Relaxed surfaces of Be2PN3 (Cmc21)

Miller indices refer to the conventional cell with roughly a = 8.5 Å, b = 4.9 Å, c = 4.6 Å. A slab's termination, or an adsorbate's site, needn't be the most stable one. Unless it was free, the lattice is the bulk crystal's, which may come from another functional.

A (100) slab (12 Be, 18 N and 6 P atoms), relaxed in r2SCAN:
36
Lattice="4.564 0 0 0 4.8728 0 0 0 24.9567" pbc="T T F"
N 3.939 0.801 6.941
N 1.657 4.072 6.941
Be 2.344 0.66 7.048
Be 0.062 4.213 7.048
P 4.464 1.575 8.222
N 1.604 1.709 8.216
N 3.886 3.164 8.216
P 2.182 3.298 8.222
N 4.025 0.867 9.616
N 1.744 4.006 9.616
Be 2.295 0.769 9.725
Be 0.013 4.104 9.725
Be 0.012 1.657 11.029
Be 2.294 3.216 11.029
N 1.743 1.586 11.129
N 4.025 3.287 11.129
N 3.916 0.729 12.478
P 2.222 0.855 12.478
P 4.504 4.018 12.478
N 1.634 4.143 12.478
N 1.743 1.586 13.827
N 4.025 3.287 13.827
Be 0.012 1.657 13.928
Be 2.294 3.216 13.928
Be 2.295 0.769 15.232
Be 0.013 4.104 15.232
N 4.025 0.867 15.341
N 1.744 4.006 15.341
P 4.464 1.575 16.734
N 1.604 1.709 16.741
N 3.886 3.164 16.741
P 2.182 3.298 16.734
Be 2.344 0.66 17.909
Be 0.062 4.213 17.909
N 3.939 0.801 18.016
N 1.657 4.072 18.016

A (010) slab (20 Be, 30 N and 10 P atoms), relaxed in r2SCAN:
60
Lattice="4.564 0 0 0 8.4281 0 0 0 24.3692" pbc="T T F"
N 1.641 0 6.893
N 1.686 2.861 6.966
N 1.686 5.567 6.966
Be 0.111 2.771 7.143
Be 0.111 5.657 7.143
P 0.141 0 7.202
Be 2.264 1.427 7.594
N 3.975 1.356 7.612
P 2.177 4.214 7.611
Be 2.264 7.001 7.594
N 3.975 7.072 7.612
N 3.909 4.214 7.773
N 1.628 4.214 9.283
N 1.711 1.352 9.38
Be 4.563 1.45 9.377
P 4.507 4.214 9.402
Be 4.563 6.978 9.377
N 1.711 7.076 9.38
P 2.185 0 10.095
N 3.997 2.867 10.114
N 3.997 5.561 10.114
N 3.893 0 10.228
Be 2.258 2.778 10.164
Be 2.258 5.65 10.164
N 1.612 0 11.7
P 4.481 0 11.83
Be 4.55 2.772 11.762
N 1.716 2.865 11.818
N 1.716 5.563 11.818
Be 4.55 5.656 11.762
P 2.199 4.214 12.539
N 3.998 1.349 12.551
Be 2.268 1.442 12.608
Be 2.268 6.986 12.608
N 3.998 7.079 12.551
N 3.894 4.214 12.669
N 1.611 4.214 14.141
Be 4.54 1.436 14.205
Be 4.54 6.992 14.205
N 1.715 1.347 14.255
P 4.467 4.214 14.274
N 1.715 7.081 14.255
P 2.225 0 14.967
Be 2.281 2.764 14.993
N 3.993 2.862 14.989
N 3.993 5.566 14.989
Be 2.281 5.664 14.993
N 3.91 0 15.086
N 1.627 0 16.597
P 4.459 0 16.759
Be 4.546 2.787 16.775
N 1.693 2.858 16.757
N 1.693 5.57 16.757
Be 4.546 5.641 16.775
Be 2.393 1.443 17.227
P 2.423 4.214 17.168
Be 2.393 6.985 17.227
N 3.968 1.353 17.403
N 3.968 7.075 17.403
N 3.923 4.214 17.476
